Relaxed structures from a DFT study of an O vacancy near the interface of Al2O3 on cation-terminated In0.5Ga0.5As(001)

They can include metastable forms and reference structures, such as a clean host or a free molecule. Learned potentials proposed many of the starting structures, and made any amorphous part.

A periodic cell (Al58As48Ga28H2In28O97), relaxed in HSE06:
261
Lattice="11.849 0 0 0 11.7451 0 0.4268 0.5867 31.418" pbc="T T T"
In 0.454 0.111 0.039
In 6.517 5.621 0.021
Ga 9.101 3.142 0.102
O 7.869 10.567 0.118
Ga 2.675 3.307 0.253
In 11.438 6.586 0.259
In 6.151 0.043 0.456
Ga 2.907 9.173 0.827
Ga 8.98 9.253 0.821
As 4.406 4.724 1.527
As 7.657 1.8 1.656
As 10.275 4.706 1.669
As 7.542 7.451 1.744
As 1.676 1.655 1.817
As 1.552 7.468 1.815
As 10.557 10.761 1.867
As 4.435 10.616 1.997
In 0.064 3.209 3.127
In 5.946 3.255 3.087
Ga 9.037 0.356 3.217
Ga 3.116 6.084 3.182
Ga 8.901 6.07 3.248
In 6.014 8.956 3.277
In 0.094 9.111 3.309
Ga 3.018 0.341 3.385
As 1.701 4.635 4.63
As 7.646 10.535 4.62
As 4.476 1.79 4.716
As 10.328 1.828 4.714
As 7.535 4.625 4.697
As 4.356 7.586 4.729
As 10.318 7.571 4.676
As 1.695 10.542 4.788
In 6.052 0.241 6.131
In 0.113 6.124 6.119
Ga 8.974 9.073 6.132
In 11.907 0.306 6.165
Ga 3.055 3.217 6.157
Ga 8.941 3.222 6.186
In 5.993 6.133 6.173
Ga 3.045 9.077 6.225
As 7.602 1.724 7.645
As 1.683 1.755 7.629
As 4.404 4.671 7.645
As 10.346 4.683 7.618
As 1.665 7.597 7.645
As 7.595 7.627 7.618
As 10.327 10.545 7.615
As 4.441 10.555 7.637
Ga 3.053 0.279 9.086
Ga 8.977 0.259 9.103
In 6.008 3.206 9.107
In 11.927 3.21 9.106
Ga 3.043 6.138 9.1
Ga 8.983 6.16 9.072
In 6.009 9.079 9.119
In 11.91 9.079 9.095
As 1.659 10.56 10.544
As 4.411 1.743 10.57
As 10.349 1.722 10.579
As 1.658 4.706 10.569
As 7.618 4.702 10.55
As 4.423 7.578 10.574
As 10.343 7.593 10.579
As 7.611 10.542 10.579
In 6.048 0.309 12.034
Ga 3.031 3.233 11.999
Ga 8.99 3.236 12.01
Ga 8.962 9.048 12.033
Ga 3.007 9.051 11.971
In 11.94 0.261 12.075
In 6.048 6.15 12.075
In 11.94 6.155 12.091
As 4.398 10.516 13.366
As 1.654 1.825 13.49
As 7.626 1.821 13.494
As 4.418 4.662 13.488
As 10.361 4.652 13.547
As 10.319 10.495 13.5
As 7.649 7.596 13.58
As 1.665 7.658 13.555
Ga 3.076 0.282 14.763
Ga 8.993 0.302 14.894
Ga 3.059 6.132 14.936
In 5.991 9.151 14.899
In 5.971 3.206 15.01
In 11.934 3.233 15.104
Ga 9.021 6.078 15.069
In 11.813 9.013 15.069
As 1.604 10.719 16.228
As 4.512 1.484 16.342
As 7.465 10.771 16.314
As 4.506 7.576 16.381
As 10.372 1.605 16.494
As 7.64 4.559 16.529
As 1.771 4.72 16.491
As 10.396 7.448 16.679
Ga 2.906 9.065 17.417
Ga 8.77 9.117 17.504
Ga 3.081 2.923 17.641
In 6.42 6.459 17.804
In 0.419 0.517 18.022
Ga 8.871 2.832 18.009
O 1.537 8.014 18.165
In 6.101 0.402 18.284
In 0.51 6.203 18.309
O 7.389 8.171 18.394
O 1.627 2.142 18.59
O 7.855 1.506 18.936
O 4.349 3.345 18.954
H 9.638 3.727 19.024
O 2.848 10.024 19.096
O 8.778 10.165 19.126
O 3.394 6.03 19.525
O 4.37 0.712 19.604
Al 1.386 8.994 19.602
O 5.76 10.268 19.676
O 0.744 4.642 19.767
Al 4.599 4.847 19.801
O 6.087 5.842 19.792
Al 7.248 9.306 19.762
O 11.545 9.361 19.859
O 11.665 11.79 19.943
Al 1.179 2.976 20.078
Al 10.221 10.652 20.136
Al 4.074 10.8 20.148
O 11.822 6.976 20.473
Al 4.407 2.259 20.584
Al 8.044 1.488 20.758
O 11.498 2.518 20.824
O 6.307 2.22 20.911
Al 3.131 6.819 21.009
O 2.304 8.329 20.957
O 9.604 0.501 21.125
O 2.63 2.944 21.093
O 7.229 8.217 21.196
Al 0.488 5.529 21.253
Al 11.048 8.357 21.346
O 4.785 4.032 21.384
Al 6.234 6.72 21.361
O 9.626 9.546 21.412
O 8.603 3.108 21.506
Al 11.454 0.863 21.638
O 3.23 10.632 21.799
Al 10.331 3.297 21.946
Al 6.746 3.698 21.918
O 7.38 11.945 21.931
O 2.153 5.669 21.997
O 4.589 6.933 21.989
O 4.341 1.207 22.176
O 10.993 4.921 22.239
O 1.282 0.932 22.391
Al 3.099 4.091 22.441
O 6.969 5.447 22.358
O 9.936 7.402 22.473
Al 8.533 8.559 22.494
O 0.38 9.06 22.532
Al 2.197 9.261 22.471
Al 6.021 1.104 22.616
Al 9.015 11.502 22.809
Al 2.907 12.117 22.818
O 10.899 11.447 23.028
O 11.045 2.319 23.247
O 6.562 2.704 23.366
Al 10.318 6.046 23.498
O 1.64 3.752 23.614
O 2.925 8.106 23.63
O 4.192 4.762 23.698
O 8.584 9.97 23.663
Al 1.083 2.062 23.802
Al 3.847 6.567 23.808
O 7.64 7.695 23.833
Al 11.851 10.238 23.818
O 8.872 1.167 23.965
Al 7.313 5.994 24.046
O 1.837 10.339 24.06
O 8.991 5.186 24.249
O 6.204 0.47 24.382
O 2.827 1.294 24.358
O 11.795 6.37 24.44
Al 7.366 1.782 24.609
Al 1.219 5.114 24.734
O 5.319 6.818 24.738
Al 10.351 1.685 24.896
Al 8.211 8.949 25.093
Al 2.444 8.988 25.087
O 12.122 1.463 25.245
Al 5.072 4.655 25.239
O 6.834 4.784 25.239
O 11.07 9.57 25.241
O 2.67 5.945 25.254
O 6.388 9.557 25.403
O 9.514 7.576 25.54
Al 8.579 4.144 25.714
Al 11.444 7.782 25.7
O 10.271 3.344 25.793
Al 3.696 1.473 25.894
Al 5.431 8.166 25.898
Al 6.098 11.237 25.857
O 4.642 3.035 25.966
O 7.857 2.527 26.077
O 1.288 8.323 26.202
O 3.765 8.772 26.207
O 9.79 0.518 26.286
O 1.068 4.319 26.314
O 4.599 11.827 26.547
O 8.636 9.71 26.685
Al 10.328 10.518 26.697
Al 0.695 1.147 26.914
O 4.574 5.364 26.903
Al 2.654 5.113 27.016
O 11.173 6.596 27.049
Al 9.414 6.66 27.04
O 2.398 1.501 27.138
Al 11.499 3.537 27.101
O 6.608 7.478 27.081
O 12.098 11.239 27.064
O 8.751 5.056 27.246
O 6.971 12.062 27.205
Al 8.489 1.275 27.354
Al 2.627 8.104 27.584
Al 4.89 3.674 27.728
O 1.948 6.459 27.979
Al 7.673 8.843 28.026
Al 5.638 6.332 28.118
O 3.144 3.827 28.209
O 10.872 9.465 28.209
Al 12.136 6.176 28.424
O 4.197 7.57 28.384
Al 5.439 12.135 28.355
O 4.941 2.112 28.472
O 8.916 2.683 28.511
O 6.316 4.608 28.458
O 8.897 7.471 28.451
O 6.109 9.703 28.459
Al 0.393 10.457 28.601
Al 8.065 4.227 28.708
O 11.796 4.448 28.665
O 1.985 9.555 28.659
Al 3.106 1.978 28.754
O 9.241 12.075 28.819
O 3.745 11.922 29.145
Al 10.549 1.493 29.153
Al 10.036 8.469 29.44
Al 5.217 8.561 29.418
O 8.491 9.51 29.501
O 11.455 7.142 29.671
Al 3.05 10.489 29.737
O 11.769 11.846 29.665
O 6.186 7.096 29.751
Al 8.087 11.157 29.772
O 6.541 12.046 29.829
O 1.725 2.143 29.893
Al 0.662 3.547 30.04
O 8.332 4.736 30.433
O 10.904 2.702 30.55
O 4.187 9.382 30.56
H 4.133 3.238 30.689
O 1.508 4.655 31.083
O 10.479 8.787 31.167
O 2.143 10.789 31.213

A periodic cell (Al116As96Ga56H4In56O195, charge +2), relaxed in HSE06:
523
Lattice="11.849 11.7451 0 -11.849 11.7451 0 0.4268 0.5867 31.418" pbc="T T T"
Ga -2.74 3.136 0.131
In -5.316 5.566 0.076
O -4.369 10.287 0.082
O 7.889 10.557 0.137
In -11.352 11.874 0.084
In -5.362 17.399 0.065
Ga -2.791 14.941 0.211
Ga 2.641 15.058 0.236
Ga 2.666 3.363 0.252
In -0.37 6.58 0.254
In -0.406 18.357 0.318
In -5.781 11.806 0.454
In 6.176 11.782 0.494
Ga -3 9.183 0.687
Ga 2.867 9.195 0.805
Ga -8.919 9.199 0.868
Ga 9.004 9.26 0.856
As 4.386 4.763 1.548
As 4.374 16.453 1.516
As -1.566 4.721 1.664
As -1.431 10.75 1.732
As -4.234 13.523 1.662
As 7.666 13.544 1.682
As -1.575 16.483 1.715
As -4.318 7.392 1.767
As 1.55 7.488 1.82
As -10.147 13.434 1.825
As 1.635 13.389 1.772
As -4.299 19.21 1.764
As 1.575 19.222 1.832
As 10.569 10.777 1.887
As 4.404 10.63 1.98
As -7.433 10.646 2.061
In 0.058 3.22 3.126
In 0.056 14.935 3.137
In -5.939 15.004 3.093
In 5.924 14.991 3.09
Ga 3.104 6.117 3.214
In 0.013 9.147 3.219
Ga -2.839 12.085 3.209
Ga 9.04 12.1 3.247
Ga 3.114 17.813 3.201
Ga -2.94 6.053 3.271
In -5.835 8.947 3.26
In 5.989 8.975 3.267
Ga -2.963 17.833 3.295
In 0.096 20.86 3.322
Ga -8.858 12.103 3.428
Ga 2.983 12.095 3.369
As 1.693 4.641 4.633
As -4.213 10.519 4.618
As 7.633 10.531 4.621
As 1.69 16.364 4.633
As -1.521 1.841 4.72
As -4.323 4.607 4.696
As -7.495 7.588 4.724
As -1.541 7.593 4.661
As 4.352 7.61 4.74
As 1.641 10.536 4.735
As 4.444 13.534 4.706
As -7.391 13.551 4.738
As -1.546 13.561 4.7
As -4.331 16.358 4.699
As -1.535 19.331 4.692
As -10.169 10.542 4.812
In 0.1 6.139 6.104
Ga -2.886 9.07 6.143
Ga 8.958 9.079 6.148
In -5.807 11.982 6.124
In 6.03 11.988 6.118
In 0.104 17.862 6.117
In 0.042 0.311 6.174
Ga -2.921 3.216 6.199
Ga 3.039 3.231 6.179
In -5.861 6.128 6.164
In 5.981 6.134 6.17
Ga -8.808 9.07 6.235
Ga 3.004 9.091 6.209
In 0.041 12.045 6.152
Ga -2.923 14.955 6.192
Ga 3.041 14.957 6.171
As 1.672 1.752 7.634
As -1.513 4.695 7.607
As -4.263 7.615 7.617
As 1.651 7.597 7.639
As 7.584 7.618 7.617
As -1.534 10.548 7.614
As -7.415 10.555 7.637
As 4.412 10.561 7.619
As 10.311 10.552 7.618
As -4.258 13.455 7.646
As 1.665 13.486 7.623
As 7.586 13.455 7.64
As -1.516 16.426 7.612
As 4.396 16.419 7.64
As 1.657 19.33 7.643
As 4.394 4.684 7.651
In 0.062 3.214 9.095
Ga 3.031 6.144 9.105
Ga -2.876 6.154 9.078
In -5.85 9.071 9.111
In 0.047 9.076 9.087
In 5.984 9.078 9.096
Ga -8.808 12.02 9.091
Ga -2.883 11.997 9.112
Ga 3.038 12.02 9.089
Ga 8.959 11.999 9.11
In -5.852 14.947 9.097
In 0.065 14.948 9.095
In 5.998 14.947 9.095
Ga -2.877 17.899 9.076
Ga 3.036 17.876 9.104
In 0.05 20.82 9.08
As -4.241 4.686 10.546
As -10.203 10.547 10.538
As 1.65 10.547 10.541
As -4.24 16.434 10.545
As 1.649 4.696 10.563
As -1.516 7.592 10.576
As 4.413 7.585 10.571
As -4.247 10.525 10.579
As 7.594 10.525 10.569
As -7.449 13.489 10.566
As -1.509 13.467 10.577
As 4.4 13.489 10.563
As 10.334 13.471 10.571
As 1.649 16.436 10.562
As -1.516 19.341 10.571
As 4.413 19.322 10.573
Ga 3.019 3.228 12.001
Ga -2.898 9.034 12.036
Ga 2.998 9.047 11.974
Ga 8.95 9.04 12.032
In -5.815 12.045 12.016
In 6.037 12.047 12.012
Ga -2.868 14.975 12.01
Ga 3.024 14.972 11.999
Ga 8.976 14.972 12.014
Ga 2.993 20.789 11.97
In 0.082 6.146 12.077
In 6.041 6.146 12.058
In 0.083 11.998 12.061
In 11.923 12 12.056
In 0.083 17.896 12.07
In 6.038 17.883 12.063
As -7.464 10.514 13.357
As 4.398 10.513 13.358
As 1.639 1.808 13.483
As -1.496 4.645 13.54
As 4.418 4.658 13.479
As 1.663 7.636 13.548
As -1.536 10.489 13.491
As 10.301 10.499 13.496
As -4.231 13.548 13.482
As 7.613 13.545 13.49
As 1.651 13.553 13.483
As -1.493 16.399 13.537
As 4.413 16.399 13.488
As 1.653 19.388 13.549
As -4.208 7.573 13.579
As -4.205 19.324 13.577
Ga -8.791 12.013 14.76
Ga 3.077 12.016 14.758
Ga 3.059 6.117 14.932
In -5.876 9.134 14.872
In 5.987 9.142 14.882
Ga -2.868 12.031 14.882
Ga 8.973 12.038 14.907
Ga 3.052 17.869 14.932
In -0.046 8.99 15.039
In -5.876 14.944 14.99
In 5.968 14.938 15.001
In -0.049 20.755 15.044
In 0.067 3.214 15.087
Ga -2.837 6.053 15.067
In 0.082 14.972 15.073
Ga -2.832 17.81 15.066
As -10.269 10.71 16.225
As 1.604 10.688 16.199
As -4.407 10.756 16.297
As 7.432 10.767 16.328
As -7.338 13.225 16.323
As 4.511 7.567 16.374
As 4.508 13.22 16.352
As 4.491 19.32 16.376
As 1.771 4.684 16.472
As -1.485 13.349 16.469
As 10.349 13.351 16.506
As -4.21 16.285 16.529
As 7.634 16.276 16.535
As 1.763 16.444 16.483
As -1.46 7.438 16.665
As -1.473 19.206 16.673
Ga 2.913 9.056 17.406
Ga 2.889 20.808 17.41
Ga -3.102 9.097 17.474
Ga 8.741 9.119 17.518
Ga -8.767 14.647 17.637
Ga 3.082 14.666 17.643
In -5.444 6.444 17.776
In -5.427 18.198 17.793
In 0.436 12.262 17.946
In 0.4 0.509 18.017
Ga -2.982 14.567 17.989
Ga 8.845 14.561 18.036
O 1.553 7.986 18.146
O 1.54 19.739 18.171
In 0.501 6.18 18.251
In -5.763 12.138 18.252
In 6.07 12.142 18.306
In 0.473 17.95 18.251
O -4.472 8.151 18.381
O 7.378 8.16 18.425
O 1.637 2.113 18.597
O 1.621 13.877 18.596
O -4.01 13.243 18.921
O 7.807 13.251 18.981
O -7.491 15.071 18.954
O 4.346 15.072 18.972
H -2.186 15.417 19.027
H -2.241 3.706 19.06
O -9.016 10.019 19.095
O 2.826 10.029 19.09
O -3.089 10.146 19.107
O 8.749 10.164 19.149
O 3.443 6.028 19.502
O 3.399 17.768 19.538
Al 1.377 8.966 19.572
O -7.476 12.446 19.608
Al 1.377 20.718 19.604
O 0.771 4.631 19.738
Al -4.618 9.289 19.738
O 5.731 10.25 19.711
O -6.099 10.251 19.682
O 4.356 12.452 19.694
O 0.709 16.385 19.749
Al 4.631 4.833 19.783
O -0.317 9.343 19.818
Al 7.228 9.299 19.784
Al 4.609 16.587 19.789
O -5.72 17.56 19.795
O 6.095 17.58 19.785
O -0.17 11.762 19.881
O 11.622 11.801 19.941
O -0.307 21.121 19.858
Al 1.186 2.963 20.07
Al -1.642 10.623 20.083
Al 10.2 10.649 20.138
Al -7.784 10.789 20.138
Al 1.184 14.737 20.064
Al 4.042 10.786 20.168
O 0.001 6.975 20.449
O -0.003 18.753 20.463
Al -7.437 13.995 20.571
Al 4.374 14.006 20.626
Al -3.809 13.231 20.73
O -0.353 2.517 20.82
Al 8.004 13.216 20.798
O 2.33 8.328 20.926
O -5.54 13.947 20.925
O -0.306 14.249 20.923
Al 3.159 6.817 20.977
O 6.26 13.943 20.984
Al 3.147 18.583 21.005
O 2.324 20.09 20.966
O 2.642 2.943 21.09
O -2.23 12.252 21.084
O 2.626 14.723 21.083
Al 0.521 5.523 21.213
O -4.605 8.215 21.189
O 7.241 8.213 21.234
O 9.566 12.241 21.151
Al 0.503 17.301 21.217
Al -5.596 6.715 21.342
Al 6.257 6.706 21.349
Al -0.804 8.339 21.301
Al -0.789 20.115 21.345
O -2.205 9.555 21.402
O -7.037 15.777 21.378
O 4.788 15.8 21.392
O -2.215 21.285 21.424
Al -0.37 12.524 21.509
O 8.582 14.849 21.52
O -3.268 14.871 21.452
Al 11.441 12.603 21.625
O -8.619 10.655 21.804
O 3.19 10.667 21.825
Al -1.523 3.299 21.93
Al -1.572 15.085 21.902
Al -5.104 15.45 21.909
Al 6.758 15.442 21.94
O 2.181 5.671 21.972
O 4.611 6.934 21.975
O -4.422 11.978 21.968
O 7.341 11.959 22.015
O 2.157 17.436 22.002
O 4.612 18.693 21.991
O -0.83 4.919 22.197
O -7.49 12.978 22.183
O -0.854 16.691 22.19
O 4.256 13.037 22.346
Al 3.12 4.095 22.425
O -1.91 7.398 22.442
Al 2.197 9.251 22.432
O -10.573 12.683 22.375
Al 3.152 15.867 22.412
O -4.859 17.199 22.379
O 6.994 17.198 22.354
Al -3.303 8.569 22.478
O 0.383 9.045 22.484
O 1.269 12.765 22.468
O -1.883 19.155 22.499
Al -3.291 20.308 22.515
O 0.394 20.817 22.53
Al 2.209 21.029 22.478
Al -5.808 12.877 22.609
Al 5.975 12.886 22.681
Al -2.802 11.515 22.809
Al 9.008 11.519 22.838
Al -8.935 12.154 22.792
O -0.907 11.476 22.957
O 10.898 11.459 23.036
Al 2.859 12.092 22.956
O -0.811 2.341 23.247
Al -1.478 6.042 23.447
O -1.007 14.285 23.362
O -5.206 14.454 23.374
O 6.567 14.48 23.41
Al -1.511 17.771 23.482
O 1.656 3.766 23.596
O 2.948 8.118 23.59
Al 0.734 14.043 23.59
O 1.681 15.519 23.58
O 2.955 19.88 23.63
O 4.222 4.77 23.682
O -3.231 9.973 23.659
O 8.605 9.975 23.686
Al -0.026 10.212 23.749
O 4.212 16.54 23.706
Al 1.069 2.082 23.77
Al 3.89 6.581 23.767
O -4.187 7.712 23.833
Al 3.912 18.363 23.782
Al 0.006 21.991 23.813
O -4.116 19.431 23.903
Al -4.429 5.998 24.014
O 1.794 10.331 24.043
O 8.873 12.921 23.993
O -2.914 12.811 24.104
Al -4.527 17.746 24.064
O 1.826 22.071 24.096
O -2.789 5.187 24.224
O -9.023 13.064 24.336
O -2.829 16.939 24.293
O -0.016 6.395 24.394
O -5.647 12.236 24.38
O -0.027 18.096 24.443
O 6.163 12.277 24.495
Al -4.439 13.5 24.619
Al 7.38 13.555 24.644
Al 1.253 5.136 24.7
O 5.366 6.824 24.715
O 2.901 12.614 24.708
Al 1.356 16.939 24.653
O 5.348 18.577 24.769
Al 10.362 13.441 24.904
Al 2.459 8.972 25.047
Al -3.622 8.957 25.089
Al 8.254 8.961 25.121
O 0.307 13.303 25.128
Al -1.499 13.482 25.071
Al 2.43 20.708 25.105
O 0.286 1.46 25.217
O 2.706 5.969 25.218
O -0.787 9.589 25.196
Al -6.768 16.426 25.234
Al 5.15 16.507 25.233
O 6.912 16.595 25.247
O 2.752 17.786 25.242
O -0.766 21.297 25.232
O -5 16.529 25.261
O -5.463 9.578 25.437
O 6.445 9.552 25.421
O -2.301 7.583 25.541
Al -3.224 4.16 25.715
Al -0.373 7.787 25.664
Al -3.304 15.896 25.743
O -2.225 19.291 25.661
Al -0.384 19.507 25.683
O -1.536 3.378 25.783
Al -5.79 11.263 25.841
Al -6.403 8.173 25.928
Al 5.469 8.167 25.901
Al 6.212 11.217 25.942
Al -8.155 13.269 25.863
O 4.797 14.847 25.948
O -1.543 15.158 25.911
Al 1.531 12.463 26.01
Al 4.031 13.226 25.997
O -7.199 14.817 25.963
O -3.928 14.243 26.099
O 7.913 14.299 26.092
O 1.303 8.344 26.167
O 3.794 8.788 26.156
O 1.187 16.134 26.226
O 1.275 20.015 26.235
O 3.763 20.526 26.228
O 1.09 4.364 26.292
O 9.832 12.252 26.29
O -7.283 11.862 26.535
O -1.968 12.304 26.492
Al -1.504 10.513 26.644
O -3.179 9.721 26.677
O 8.68 9.701 26.705
Al 10.371 10.511 26.701
O 4.733 11.761 26.701
Al 0.761 1.069 26.83
O 0.566 11.293 26.818
O 4.6 5.41 26.896
Al -0.419 16.063 26.884
O 4.625 17.176 26.917
Al 2.673 5.173 26.982
Al -2.349 6.638 27.022
O -0.597 6.58 27.005
Al 2.732 16.902 27.004
Al -0.357 3.7 27.089
O -5.196 7.547 27.139
O 6.666 7.476 27.081
O -9.448 13.315 27.096
O 2.592 13.31 27.086
O -0.648 17.953 27.069
Al -2.423 18.355 27.118
O 0.307 22.93 27.067
O -4.944 12.072 27.21
O -3.036 5.057 27.258
O 7.079 12.072 27.257
O -3.103 16.761 27.306
Al -3.408 12.968 27.45
Al 8.567 13.052 27.391
Al 2.668 8.177 27.563
Al 2.674 19.879 27.634
Al -6.984 15.48 27.727
Al 4.959 15.469 27.729
O -0.249 2.103 27.867
O 2.012 6.525 27.943
O 2.007 18.217 28.017
Al 5.668 6.36 28.131
Al -4.005 8.78 28.065
Al 7.715 8.846 28.05
O -0.86 9.617 28.124
O 3.117 3.894 28.183
O 3.208 15.612 28.189
Al 5.692 18.118 28.163
O -0.926 21.166 28.208
O 4.246 7.631 28.349
Al -6.509 12.25 28.339
Al 0.366 6.244 28.414
O -2.778 7.47 28.439
Al 0.496 10.675 28.426
Al 5.51 12.16 28.411
O 5 13.885 28.42
O 4.282 19.416 28.411
O 6.167 9.711 28.476
O -6.972 13.934 28.479
O 8.892 14.439 28.547
O -5.528 16.358 28.467
O 6.361 16.401 28.464
O -2.901 19.204 28.502
O 2.049 9.675 28.577
O -2.894 14.386 28.591
O 0.006 16.103 28.625
Al 0.394 17.871 28.57
Al 0.425 22.186 28.631
O -0.041 4.546 28.681
Al -8.801 13.794 28.736
Al 3.139 13.764 28.746
Al 8.096 15.982 28.732
O 2.015 21.286 28.697
O -5.445 9.722 28.756
Al -3.794 15.942 28.778
O 9.315 12.081 28.855
O -2.934 12.037 28.998
O -8.193 11.957 29.084
O 3.795 12.003 29.213
Al 10.627 13.197 29.243
Al -1.629 8.544 29.411
Al 5.242 8.593 29.429
Al -6.538 8.577 29.525
O -3.148 9.494 29.5
O 8.543 9.528 29.503
O -0.223 11.992 29.514
Al -1.675 13.136 29.482
Al -1.783 20.233 29.476
O -0.218 7.293 29.626
Al 3.085 10.546 29.723
Al -4.159 10.907 29.708
O -0.371 18.877 29.698
O -0.029 23.547 29.718
O -5.623 7.08 29.804
O 6.197 7.116 29.761
Al -8.783 10.516 29.766
Al 8.135 11.177 29.791
O -5.519 12.094 29.841
O 1.694 13.864 29.828
O 1.729 2.203 29.921
O 6.591 12.065 29.863
Al 0.649 3.596 30.047
Al 0.619 15.224 30.05
O -3.501 4.741 30.458
O 4.19 9.417 30.548
O -3.536 16.482 30.474
O -0.928 2.719 30.578
O -7.614 9.437 30.586
O -1.02 14.44 30.606
H 4.066 14.975 30.641
H -7.722 15.073 30.674
O 1.465 16.398 31.017
O 1.496 4.717 31.084
O -1.315 8.775 31.183
O -9.676 10.803 31.243
O 2.093 10.798 31.152
O -1.341 20.541 31.191
In 0.825 12.434 31.404
